Relaxed point defects in HfAl3 (Pm-3m)

Each is one defect in a periodic cell, named by the atoms that it adds and removes. Nearby atoms may have rearranged, and its site needn't be the most stable one. Unless it was free, the lattice is the bulk crystal's, which may come from another functional.

One interstitial O atom (Al48Hf16O), relaxed in r2SCAN with the lattice free:
65
Lattice="-8.1392 -8.1392 0.0118 -0.0118 8.1392 8.1392 -16.2666 -16.2666 -16.2666" pbc="T T T"
Al -18.287 -16.26 -14.226
Hf -24.405 -20.329 -12.181
Hf -20.329 -16.267 -12.183
Al -18.307 -14.229 -12.18
Al -20.348 -18.315 -10.167
Al -18.303 -16.266 -10.158
Al -20.326 -14.229 -10.161
Al -18.311 -12.225 -10.166
Al -14.231 -12.208 -10.16
Al -22.372 -16.26 -10.141
Al -16.264 -14.229 -10.142
Hf -20.257 -16.299 -8.151
Al -18.288 -14.229 -8.118
Hf -20.338 -12.19 -8.12
Hf -16.28 -12.183 -8.135
Al -14.232 -10.15 -8.123
O -23.25 -15.101 -6.953
Al -20.294 -14.254 -6.106
Al -16.262 -14.232 -6.084
Al -18.306 -12.208 -6.085
Al -14.238 -12.196 -6.092
Al -12.187 -10.17 -6.092
Al -16.269 -10.15 -6.087
Al -14.202 -8.248 -6.056
Al -10.148 -8.127 -6.093
Hf -20.358 -12.209 -4.061
Al -18.324 -10.176 -4.063
Hf -12.199 -8.129 -4.054
Al -10.167 -6.094 -4.072
Hf -16.276 -12.192 -4.044
Al -14.238 -10.17 -4.041
Hf -16.308 -8.159 -3.972
Al -14.263 -6.115 -4.009
Al -10.205 -8.134 -2.06
Al -16.275 -10.166 -2.018
Al -12.234 -10.175 -2.026
Al -14.238 -8.127 -2.003
Al -12.218 -6.094 -2.021
Al -8.13 -6.096 -2.014
Al -10.185 -4.072 -2.039
Al -6.099 -4.05 -2.034
Hf -16.287 -8.138 0.01
Hf -12.192 -8.143 0.005
Al -14.241 -6.092 0.023
Al -10.159 -6.096 0.016
Hf -12.201 -4.053 0.009
Hf -8.169 -3.981 -0.023
Al -10.176 -2.027 0.009
Al -6.099 -2.012 0.01
Al -12.206 -6.101 2.047
Al -10.18 -4.05 2.047
Al -6.124 -4.018 2.021
Al -8.136 -2.012 2.047
Al -4.079 -2.03 2.042
Al -6.102 0.014 2.044
Al -8.258 -6.065 2.083
Hf -12.208 -4.06 4.088
Al -10.184 -2.035 4.051
Al -6.103 -2.03 4.067
Hf -8.153 -0.004 4.092
Al -6.11 2.038 4.079
Al -8.144 -2.068 6.08
Hf -8.252 -0.103 8.045
Al -6.075 2.074 8.027
Al -2.078 6.071 8.141
